Relaxed structures from a DFT study of the gas-phase protolysis Pt(CH2CHCH2)2 + HCOOH → Pt(CH2CHCH2)(HCOO) + CH3CHCH2

They can include metastable forms and fragments. Learned potentials proposed many of the starting structures.

A free molecule (4 C, 6 H, 2 O and 1 Pt atoms, singlet), relaxed in ωB97X-D3(BJ):
13
pbc="F F F"
Pt -0.244 -0.036 0.289
C 0.166 -0.64 -1.655
H -0.667 -0.707 -2.362
H 0.787 -1.542 -1.586
C 0.74 0.643 -1.403
H 0.315 1.546 -1.855
C 1.603 0.729 -0.27
H 1.882 1.723 0.096
H 2.346 -0.056 -0.084
O -0.719 0.287 2.371
C -1.757 -0.421 2.239
H -2.437 -0.575 3.098
O -2.016 -0.95 1.121

The products' complex (7 C, 12 H, 2 O and 1 Pt atoms, singlet), relaxed in ωB97X-D3(BJ):
22
pbc="F F F"
Pt 0.212 -0.532 0.202
C -0.495 0.773 1.794
H 0.317 1.422 2.138
H -0.915 0.083 2.532
C -1.206 1.08 0.64
H -2.173 0.586 0.499
C -0.959 2.293 -0.218
H -1.729 3.056 -0.014
H -1.026 2.033 -1.286
C 1.955 0.527 -0.291
H 2.363 1.281 0.39
H 1.797 0.877 -1.319
C 2.301 -0.841 -0.063
H 2.853 -1.122 0.841
C 1.594 -1.824 -0.799
H 1.669 -2.875 -0.507
H 1.328 -1.638 -1.847
O -1.411 -1.819 0.444
C -1.988 -1.98 -0.701
H -2.84 -2.697 -0.671
O -1.673 -1.418 -1.745
H 0.028 2.735 -0.02

The reactants' complex (7 C, 12 H, 2 O and 1 Pt atoms, singlet), relaxed in ωB97X-D3(BJ):
22
pbc="F F F"
Pt 0.432 0.503 -0.381
C 0.037 2.628 -0.38
H 0.529 2.983 -1.293
H 0.209 3.237 0.511
C -1.172 1.886 -0.467
H -1.827 1.846 0.411
C -1.365 0.92 -1.498
H -1.001 1.123 -2.512
H -2.252 0.283 -1.446
C 2.471 0.262 0.286
H 2.82 0.715 1.217
H 3.059 0.513 -0.605
C 1.773 -0.972 0.356
H 1.479 -1.367 1.335
C 1.114 -1.498 -0.793
H 0.474 -2.374 -0.652
H 1.582 -1.418 -1.781
O -0.6 -2.453 2.1
C -1.732 -2.13 1.848
H -2.622 -2.532 2.374
O -2.105 -1.256 0.912
H -1.302 -0.898 0.459
